Relaxed crystal structures

CsTa2O2 (I4/mmm), relaxed in r2SCAN:
{"group": "I4/mmm", "cell": {"a": 3.645, "c": 14.053}, "sites": [["O", "4e", 0, 0, 0.3504], ["Cs", "2a", 0, 0, 0], ["Ta", "4d", 0, 0.5, 0.25]]}

Ac2PoO2 (I4/mmm), relaxed in r2SCAN:
{"group": "I4/mmm", "cell": {"a": 4.297, "c": 13.812}, "sites": [["Ac", "4e", 0, 0, 0.3402], ["Po", "2a", 0, 0, 0], ["O", "4d", 0, 0.5, 0.25]]}

Ac2BiO2 (I4/mmm), relaxed in r2SCAN:
{"group": "I4/mmm", "cell": {"a": 4.209, "c": 14.73}, "sites": [["Ac", "4e", 0, 0, 0.337], ["Bi", "2a", 0, 0, 0], ["O", "4d", 0, 0.5, 0.25]]}

Ac2InO2 (I4/mmm), relaxed in r2SCAN:
{"group": "I4/mmm", "cell": {"a": 4.255, "c": 14.525}, "sites": [["Ac", "4e", 0, 0, 0.3369], ["In", "2a", 0, 0, 0], ["O", "4d", 0, 0.5, 0.25]]}
